Relaxed point defects in TaTe4 (P4/ncc)

Each is one defect in a periodic cell, named by the atoms that it adds and removes. Nearby atoms may have rearranged, and its site needn't be the most stable one. Unless it was free, the lattice is the bulk crystal's, which may come from another functional.

One interstitial Cl atom (ClTa24Te96), relaxed in r2SCAN+rVV10 with the lattice free:
121
Lattice="-9.2858 -9.2858 0 -9.2793 9.2793 0 27.8477 0.0098 -20.6915" pbc="T T T"
Te 17.1 -4.54 -20.627
Te 14.028 -3.185 -20.643
Te 23.297 -3.184 -20.625
Te 18.451 -1.458 -20.625
Te 15.372 -0.114 -20.634
Te 24.649 -0.102 -20.627
Te 17.098 4.751 -20.634
Te 18.441 7.823 -20.643
Ta 11.596 2.328 -19.268
Ta 20.874 2.31 -19.268
Ta 16.235 -2.325 -18.946
Ta 16.235 6.963 -18.946
Te 12.483 -4.978 -17.258
Te 15.441 -4.584 -17.299
Te 9.21 -3.112 -17.301
Te 18.493 -3.112 -17.294
Te 13.974 -1.536 -17.301
Te 7.743 -0.064 -17.299
Te 17.022 -0.065 -17.296
Te 10.7 0.33 -17.258
Te 13.585 1.42 -17.254
Te 18.884 3.217 -17.254
Te 15.447 4.702 -17.296
Te 13.976 7.749 -17.294
Te 13.579 -7.864 -17.25
Te 19.976 0.327 -17.247
Te 9.604 3.215 -17.25
Te 12.493 4.31 -17.247
Ta 6.951 -2.323 -15.828
Ta 16.232 -2.326 -15.828
Ta 11.587 -6.967 -15.226
Ta 11.596 2.318 -15.226
Te 9.328 -7.758 -13.755
Te 10.801 -4.705 -13.76
Te 7.849 -4.315 -13.804
Te 4.963 -3.219 -13.796
Te 14.24 -3.222 -13.807
Te 8.944 -1.426 -13.807
Te 6.054 -0.334 -13.8
Te 15.335 -0.333 -13.804
Te 3.097 0.055 -13.753
Te 12.383 0.057 -13.76
Te 9.335 1.528 -13.758
Te 4.569 3.103 -13.758
Te 13.855 3.109 -13.755
Te 10.807 4.576 -13.753
Te 7.85 4.965 -13.8
Te 8.941 7.85 -13.796
Ta 2.308 2.315 -12.108
Ta 11.596 2.315 -12.108
Ta 6.961 -2.324 -11.786
Ta 6.943 6.954 -11.786
Te 4.525 -7.836 -10.427
Te 3.17 -4.764 -10.411
Te 1.448 0.109 -10.411
Te 10.729 0.099 -10.429
Te 4.52 1.452 -10.42
Te 0.093 3.181 -10.427
Te 9.384 3.178 -10.42
Te 3.175 4.532 -10.429
Te 6.102 -4.535 -10.3
Te -0.136 -3.188 -10.282
Te 9.194 -3.185 -10.317
Te 4.754 -1.467 -10.282
Te -1.483 -0.12 -10.3
Te 7.823 -0.102 -10.308
Te 6.081 4.733 -10.308
Te 4.71 7.815 -10.317
Ta 2.309 -6.988 -8.936
Ta 2.31 2.333 -8.936
Ta -2.39 -2.33 -8.64
Ta 7.008 -2.325 -8.64
Te -1.573 -4.578 -6.966
Te 4.769 -3.127 -7.007
Te -0.151 -1.528 -7.007
Te -3.12 -0.066 -6.97
Te 6.191 -0.077 -6.966
Te -1.541 4.69 -6.97
Te 0.317 -7.839 -6.918
Te 1.405 -5.011 -6.92
Te -4.615 -3.129 -6.947
Te -6.06 0.306 -6.907
Te 3.213 0.355 -6.92
Te 0.327 1.438 -6.91
Te -4.988 3.187 -6.91
Te 4.301 3.184 -6.918
Te 1.399 4.318 -6.907
Te -0.046 7.754 -6.947
Ta -2.349 -2.325 -5.486
Ta -2.312 6.95 -5.486
Cl 2.309 -2.328 -5.181
Ta -6.968 2.294 -4.876
Ta 2.307 2.33 -4.876
Te -9.61 -3.244 -3.455
Te -4.336 -1.417 -3.455
Te -1.456 -0.346 -3.452
Te -3.205 4.97 -3.452
Te -4.726 -7.732 -3.397
Te -6.175 -4.689 -3.415
Te -3.202 -4.319 -3.445
Te -0.374 -3.231 -3.443
Te -10.745 -0.342 -3.445
Te -7.772 0.027 -3.415
Te 1.509 0.132 -3.355
Te -4.709 1.523 -3.392
Te -9.221 3.07 -3.397
Te 0.048 3.102 -3.392
Te -6.17 4.492 -3.355
Te -4.287 7.855 -3.443
Ta -6.974 -6.914 -1.723
Ta -6.972 2.253 -1.723
Ta -11.596 -2.334 -1.427
Ta -2.351 -2.328 -1.427
Te -9.184 -7.821 -0.063
Te -15.396 0.111 -0.08
Te -9.196 1.438 -0.054
Te -14.03 3.18 -0.054
Te -4.763 3.159 -0.063
Te -7.83 4.507 -0.08
Te -7.834 -4.729 -0.046
Te -6.113 0.067 -0.046
